Computed properties of Sr2AgO2I (R-3m)

This crystal was modelled from Sr2AgO2Br (R-3m; itself a constructed crystal) by replacing Br by I.

Method
We optimised the atoms and lattice with plane-wave r2SCAN in VASP, keeping the symmetry. We then ran G0W0@r2SCAN (VASP) on the result.

Computing times, on virtual CPUs of a shared AMD EPYC server
Method | k-points | One run
r2SCAN (VASP) | 7×7×7 | 5 min on 1 CPU
LAK (VASP) | 7×7×7 | 6 min on 1 CPU
DSH (VASP) | 4×4×4 | 5.1 min on 16 CPUs
HSE06 (VASP) | 4×4×4 | 4.1 min on 16 CPUs
G0W0@r2SCAN (VASP) | 4×4×4 | 28 min on 16 CPUs
G0W0+BSE (VASP) | 7×7×7 | 47 min on 16 CPUs
One run is the wall time to compute the 6-atom cell from scratch, at fixed geometry with those k-points, plus any analysis of its bands, orbitals and charges, which differs between methods. One run of DSH (VASP) leaves out the run for its permittivity. The time of a method with +BSE in its name includes its semilocal bands and screening, but not the run whose gap it borrows.

The G0W0@r2SCAN gap is rough, as its basis and k-mesh aren't fully converged. Spin-orbit coupling is left out of the properties listed below, though the crystal holds I. The formation energy's elemental references include the I2 molecule. For the thermal conductivity, force constants were fitted to randomly displaced supercells, with k-meshes of their own, for the phonons' Boltzmann equation with three-phonon, four-phonon and isotope scattering. The crystal is perfect, ordered and at its 0 K volume, and conduction and scattering by electrons are left out. With r2SCAN or PBEsol, half of about 90 measured crystals came within a fifth and nine in ten within a factor of 2, not counting the softest and most anharmonic, for which no value is given. Where no program gave Born charges under r2SCAN, PBEsol's were used, which in eleven tests changed a value by up to 4%. A learned potential lacks long-range dipole forces, and is typically 10 to 25% from DFT.

Properties
Band gap (eV): r2SCAN gives 3.14, G0W0@r2SCAN gives 4.33
Formation energy (eV/atom): r2SCAN gives −2.108
Volume per atom (Å³): r2SCAN gives 24.96
Mean lattice thermal conductivity at 300 K (W/(m K)): r2SCAN gives 4.15

In r2SCAN the gap is indirect; the valence edge is mainly I p and O p; the conduction edge is mainly Ag d and O p. evGW0@r2SCAN in the program VASP has no result, as its cycles of GW didn't settle. Excitons were added by the Bethe-Salpeter equation (G0W0+BSE, in VASP), on PBEsol bands moved rigidly to the gap of G0W0@r2SCAN. In tests, such excitons' binding energies lay up to 35% above those of published calculations. The ions are held still. In a polar crystal their screening weakens the real binding, at times severalfold if it is well under 1 eV. The equation's k-mesh and limited bands can put its refractive index 5% off, or 10% near the absorption edge. Too narrow a borrowed gap puts the excitons too low by as much, and an index too high. In G0W0+BSE, the lowest direct exciton's binding energy is 0.79 eV, the lowest bright exciton's energy is 3.85 eV and the mean refractive index at 589 nm is 2.13. The binding energy counts from the smallest direct gap, and that exciton is dark or weak.

Stability
At 0 K, r2SCAN finds no imaginary vibration at the zone centre.

Structure
The crystal is trigonal (R-3m). Its primitive cell in extended XYZ format, in Å:
6
Lattice="2.0407 3.5347 0 -2.0407 3.5347 0 0 -2.3564 10.3792" pbc="T T T"
O 0 0 2.032
O 0 4.713 8.347
I 0 2.356 5.19
Sr 0 0 7.725
Sr 0 4.713 2.654
Ag 0 0 0